Relaxed surfaces of CeHfO4 (C2/c)

Miller indices refer to the conventional cell with roughly a = 7.2 Å, b = 11.0 Å, c = 5.2 Å, beta = 130.8°. A slab's termination, or an adsorbate's site, needn't be the most stable one. Unless it was free, the lattice is the bulk crystal's, which may come from another functional.

A (021) slab (6 Ce, 6 Hf and 24 O atoms), relaxed in r2SCAN with the first 12 atoms held:
36
Lattice="6.7322 0 0 -0.1494 7.148 0 0 0 23.9675" pbc="T T F"
O 1.512 0.816 9.735
O 1.362 4.397 9.839
O 5.409 5.922 9.893
O 5.115 2.885 10.392
Hf 2.468 6.203 10.579
Ce 6.089 0.845 10.681
Ce 2.854 2.636 10.802
Hf 6.326 4.426 10.905
O 3.828 0.596 11.092
O 3.385 4.707 11.59
O 0.699 6.232 11.644
O 0.698 2.665 11.749
O 3.803 0.893 6.7
O 3.769 4.279 6.708
O 1.105 2.342 6.779
O 0.652 6.361 7.03
Hf 4.72 2.574 7.543
Ce 1.614 4.288 7.507
Ce 5.046 6.121 7.632
Hf 1.955 0.776 7.673
O 6.072 4.113 7.886
O 5.777 1.025 8.422
O 3.051 2.579 8.571
O 2.933 6.169 8.566
O 5.893 0.902 12.913
O 5.861 4.46 12.918
O 3.166 2.455 13.062
O 2.722 6.516 13.598
Hf 0.256 2.705 13.81
Hf 4.223 0.907 13.94
Ce 3.748 4.508 13.852
Ce 0.448 6.341 13.977
O 1.41 4.268 14.453
O 1.105 1.138 14.705
O 5.14 2.588 14.784
O 5.026 6.35 14.775

A (021) slab with H2O added as an adsorbate (6 Ce, 2 H, 6 Hf and 25 O atoms), relaxed in r2SCAN with the first 12 atoms held:
39
Lattice="6.7322 0 0 -0.1494 7.148 0 0 0 23.9675" pbc="T T F"
O 3.803 0.893 6.692
O 3.769 4.279 6.7
O 1.105 2.342 6.77
O 0.652 6.361 7.022
Hf 4.72 2.574 7.535
Ce 1.614 4.288 7.499
Ce 5.046 6.121 7.624
Hf 1.955 0.776 7.665
O 6.072 4.113 7.878
O 5.777 1.025 8.413
O 3.051 2.579 8.563
O 2.933 6.169 8.558
O 1.508 0.801 9.712
O 1.382 4.416 9.831
O 5.396 5.923 9.858
O 5.112 2.912 10.319
Ce 6.105 0.858 10.639
Hf 2.468 6.226 10.563
Ce 2.831 2.649 10.862
Hf 6.337 4.428 10.878
O 3.812 0.609 11.133
O 0.703 6.251 11.637
O 3.358 4.737 11.653
O 0.697 2.692 11.753
O 5.855 0.934 12.933
O 5.868 4.493 12.869
O 3.149 2.456 13.112
O 2.75 6.575 13.687
Hf 0.259 2.753 13.815
Ce 3.792 4.552 13.87
Hf 4.189 0.967 14.016
Ce 0.461 6.376 13.958
O 1.419 4.305 14.447
O 1.03 1.169 14.744
O 5.171 2.753 14.785
O 5.099 6.263 14.825
H 4.633 0.047 16.252
O 4.044 0.839 16.292
H 4.605 1.585 16.556

A (021) slab with H2O added as an adsorbate (6 Ce, 2 H, 6 Hf and 25 O atoms), relaxed in r2SCAN with the first 12 atoms held:
39
Lattice="6.7322 0 0 -0.1494 7.148 0 0 0 23.9675" pbc="T T F"
O 3.803 0.893 6.692
O 3.769 4.279 6.7
O 1.105 2.342 6.77
O 0.652 6.361 7.022
Hf 4.72 2.574 7.535
Ce 1.614 4.288 7.499
Ce 5.046 6.121 7.624
Hf 1.955 0.776 7.665
O 6.072 4.113 7.878
O 5.777 1.025 8.413
O 3.051 2.579 8.563
O 2.933 6.169 8.558
O 1.557 0.799 9.728
O 1.365 4.421 9.818
O 5.356 5.928 9.854
O 5.08 2.877 10.305
Ce 6.147 0.846 10.602
Hf 2.451 6.195 10.581
Ce 2.795 2.685 10.855
Hf 6.292 4.412 10.903
O 3.788 0.559 11.415
O 3.356 4.718 11.625
O 0.674 6.19 11.606
O 0.664 2.71 11.696
O 5.986 0.882 12.802
O 5.801 4.413 12.889
O 2.99 2.484 13.079
Hf 4.136 0.832 13.589
O 2.599 6.468 13.653
Hf 0.206 2.658 13.792
Ce 3.677 4.503 13.936
Ce 0.373 6.319 13.979
O 1.289 4.242 14.493
O 5.074 2.449 14.649
O 4.937 6.343 14.611
O 0.993 1.111 14.76
H 4.14 2.994 16.161
O 3.523 3.727 16.372
H 2.646 3.338 16.482

A (021) slab with H2O added as an adsorbate (6 Ce, 2 H, 6 Hf and 25 O atoms), relaxed in r2SCAN with the first 12 atoms held:
39
Lattice="6.7322 0 0 -0.1494 7.148 0 0 0 23.9675" pbc="T T F"
O 3.803 0.893 6.692
O 3.769 4.279 6.7
O 1.105 2.342 6.77
O 0.652 6.361 7.022
Hf 4.72 2.574 7.535
Ce 1.614 4.288 7.499
Ce 5.046 6.121 7.624
Hf 1.955 0.776 7.665
O 6.072 4.113 7.878
O 5.777 1.025 8.413
O 3.051 2.579 8.563
O 2.933 6.169 8.558
O 1.513 0.791 9.718
O 1.386 4.419 9.81
O 5.365 5.919 9.846
O 5.089 2.9 10.296
Ce 6.092 0.855 10.648
Hf 2.466 6.218 10.556
Hf 6.327 4.417 10.814
Ce 2.82 2.619 10.867
O 3.83 0.585 11.135
O 0.67 6.236 11.604
O 0.662 2.687 11.692
O 3.328 4.721 11.666
O 5.869 4.477 12.815
O 5.93 0.95 12.993
O 3.072 2.406 13.095
Hf 0.16 2.778 13.738
O 2.598 6.602 13.665
Ce 3.723 4.509 13.864
Ce 0.379 6.288 13.89
Hf 4.132 0.909 14.11
O 1.348 4.298 14.423
O 5.114 2.822 14.692
O 5.011 6.228 14.667
O 0.892 1.255 14.954
H 1.713 1.315 15.503
O 3.337 1.13 15.946
H 3.749 1.715 16.584

A (021) slab with NH3 added as an adsorbate (6 Ce, 3 H, 6 Hf, 1 N and 24 O atoms), relaxed in r2SCAN with the first 12 atoms held:
40
Lattice="6.7322 0 0 -0.1494 7.148 0 0 0 23.9675" pbc="T T F"
O 3.803 0.893 6.692
O 3.769 4.279 6.7
O 1.105 2.342 6.77
O 0.652 6.361 7.022
Hf 4.72 2.574 7.535
Ce 1.614 4.288 7.499
Ce 5.046 6.121 7.624
Hf 1.955 0.776 7.665
O 6.072 4.113 7.878
O 5.777 1.025 8.413
O 3.051 2.579 8.563
O 2.933 6.169 8.558
O 1.558 0.799 9.727
O 1.365 4.419 9.817
O 5.351 5.928 9.856
O 5.077 2.877 10.307
Ce 6.147 0.847 10.602
Hf 2.457 6.192 10.58
Ce 2.79 2.68 10.857
Hf 6.293 4.412 10.899
O 3.787 0.556 11.42
O 3.35 4.71 11.629
O 0.681 6.194 11.6
O 0.657 2.709 11.695
O 5.985 0.875 12.803
O 5.81 4.432 12.883
O 2.958 2.467 13.085
Hf 4.136 0.835 13.595
O 2.606 6.466 13.677
Hf 0.209 2.657 13.795
Ce 3.691 4.481 13.941
Ce 0.374 6.316 13.968
O 1.281 4.239 14.515
O 5.055 2.486 14.62
O 4.946 6.35 14.639
O 0.957 1.104 14.786
N 3.572 4.113 16.547
H 4.24 3.362 16.681
H 2.642 3.773 16.757
H 3.797 4.88 17.166

A (021) slab with NH3 added as an adsorbate (6 Ce, 3 H, 6 Hf, 1 N and 24 O atoms), relaxed in r2SCAN with the first 12 atoms held:
40
Lattice="6.7322 0 0 -0.1494 7.148 0 0 0 23.9675" pbc="T T F"
O 3.803 0.893 6.692
O 3.769 4.279 6.7
O 1.105 2.342 6.77
O 0.652 6.361 7.022
Hf 4.72 2.574 7.535
Ce 1.614 4.288 7.499
Ce 5.046 6.121 7.624
Hf 1.955 0.776 7.665
O 6.072 4.113 7.878
O 5.777 1.025 8.413
O 3.051 2.579 8.563
O 2.933 6.169 8.558
O 1.558 0.802 9.729
O 1.37 4.415 9.819
O 5.351 5.925 9.853
O 5.074 2.878 10.314
Ce 6.142 0.84 10.617
Hf 2.445 6.196 10.583
Ce 2.788 2.669 10.841
Hf 6.297 4.418 10.9
O 3.794 0.547 11.415
O 3.354 4.715 11.636
O 0.67 6.197 11.591
O 0.648 2.704 11.695
O 5.975 0.876 12.833
O 5.81 4.445 12.888
O 2.978 2.467 13.044
Hf 4.124 0.837 13.603
O 2.583 6.479 13.651
Hf 0.188 2.67 13.787
Ce 3.682 4.475 13.878
Ce 0.382 6.321 14.045
O 1.349 4.218 14.462
O 5.022 2.53 14.623
O 4.888 6.338 14.659
O 0.982 1.154 14.778
N 0.331 6.198 16.709
H 6.096 6.452 16.866
H 0.91 6.955 17.05
H 0.538 5.352 17.224

A (021) slab with NH3 added as an adsorbate (6 Ce, 3 H, 6 Hf, 1 N and 24 O atoms), relaxed in r2SCAN with the first 12 atoms held:
40
Lattice="6.7322 0 0 -0.1494 7.148 0 0 0 23.9675" pbc="T T F"
O 3.803 0.893 6.692
O 3.769 4.279 6.7
O 1.105 2.342 6.77
O 0.652 6.361 7.022
Hf 4.72 2.574 7.535
Ce 1.614 4.288 7.499
Ce 5.046 6.121 7.624
Hf 1.955 0.776 7.665
O 6.072 4.113 7.878
O 5.777 1.025 8.413
O 3.051 2.579 8.563
O 2.933 6.169 8.558
O 1.514 0.793 9.718
O 1.385 4.417 9.809
O 5.369 5.919 9.845
O 5.084 2.899 10.307
Ce 6.092 0.853 10.649
Hf 2.466 6.218 10.556
Hf 6.327 4.415 10.816
Ce 2.817 2.62 10.868
O 3.831 0.578 11.148
O 0.677 6.238 11.605
O 0.662 2.688 11.695
O 3.32 4.724 11.666
O 5.868 4.481 12.812
O 5.941 0.942 12.99
O 3.07 2.408 13.097
Hf 0.162 2.777 13.746
O 2.601 6.6 13.711
Ce 3.723 4.506 13.86
Ce 0.381 6.298 13.89
Hf 4.145 0.911 14.099
O 1.347 4.299 14.423
O 5.103 2.815 14.686
O 5.015 6.221 14.672
O 0.908 1.265 14.948
H 1.774 1.338 15.469
N 3.378 1.136 16.055
H 3.215 0.324 16.639
H 3.789 1.846 16.648

A (021) slab with NH3 added as an adsorbate (6 Ce, 3 H, 6 Hf, 1 N and 24 O atoms), relaxed in r2SCAN with the first 12 atoms held:
40
Lattice="6.7322 0 0 -0.1494 7.148 0 0 0 23.9675" pbc="T T F"
O 3.803 0.893 6.692
O 3.769 4.279 6.7
O 1.105 2.342 6.77
O 0.652 6.361 7.022
Hf 4.72 2.574 7.535
Ce 1.614 4.288 7.499
Ce 5.046 6.121 7.624
Hf 1.955 0.776 7.665
O 6.072 4.113 7.878
O 5.777 1.025 8.413
O 3.051 2.579 8.563
O 2.933 6.169 8.558
O 1.546 0.798 9.72
O 1.381 4.411 9.811
O 5.337 5.922 9.856
O 5.077 2.878 10.302
Ce 6.117 0.845 10.629
Hf 2.471 6.206 10.574
Hf 6.312 4.411 10.846
Ce 2.793 2.633 10.852
O 3.787 0.572 11.347
O 3.345 4.695 11.64
O 0.681 6.217 11.58
O 0.66 2.685 11.684
O 5.861 4.469 12.826
O 5.939 0.897 12.865
O 2.947 2.434 13.12
O 2.604 6.504 13.638
Hf 4.124 0.873 13.784
Hf 0.237 2.694 13.779
Ce 3.734 4.492 13.855
Ce 0.375 6.304 13.929
O 1.327 4.262 14.507
O 5.095 2.696 14.608
O 4.96 6.251 14.653
O 0.867 1.118 14.843
H 2.337 1.168 15.846
N 3.356 1.022 15.958
H 3.524 0.164 16.467
H 3.793 1.786 16.456

A (021) slab (6 Ce, 6 Hf and 24 O atoms), relaxed in r2SCAN with the first 12 atoms held:
36
Lattice="6.7322 0 0 -0.1494 7.148 0 0 0 23.9675" pbc="T T F"
O 3.803 0.893 6.692
O 3.769 4.279 6.7
O 1.105 2.342 6.77
O 0.652 6.361 7.022
Hf 4.72 2.574 7.535
Ce 1.614 4.288 7.499
Ce 5.046 6.121 7.624
Hf 1.955 0.776 7.665
O 6.072 4.113 7.878
O 5.777 1.025 8.413
O 3.051 2.579 8.563
O 2.933 6.169 8.558
O 1.559 0.798 9.727
O 1.373 4.417 9.818
O 5.345 5.925 9.856
O 5.076 2.876 10.305
Ce 6.144 0.845 10.608
Hf 2.457 6.193 10.583
Ce 2.788 2.667 10.85
Hf 6.297 4.413 10.891
O 3.787 0.557 11.417
O 3.357 4.707 11.64
O 0.678 6.195 11.593
O 0.652 2.704 11.69
O 5.974 0.877 12.811
O 5.818 4.44 12.872
O 2.949 2.462 13.069
Hf 4.128 0.836 13.606
O 2.596 6.467 13.638
Hf 0.21 2.667 13.789
Ce 3.694 4.472 13.9
Ce 0.378 6.314 13.983
O 1.316 4.241 14.486
O 5.035 2.536 14.591
O 4.919 6.327 14.622
O 0.964 1.105 14.755
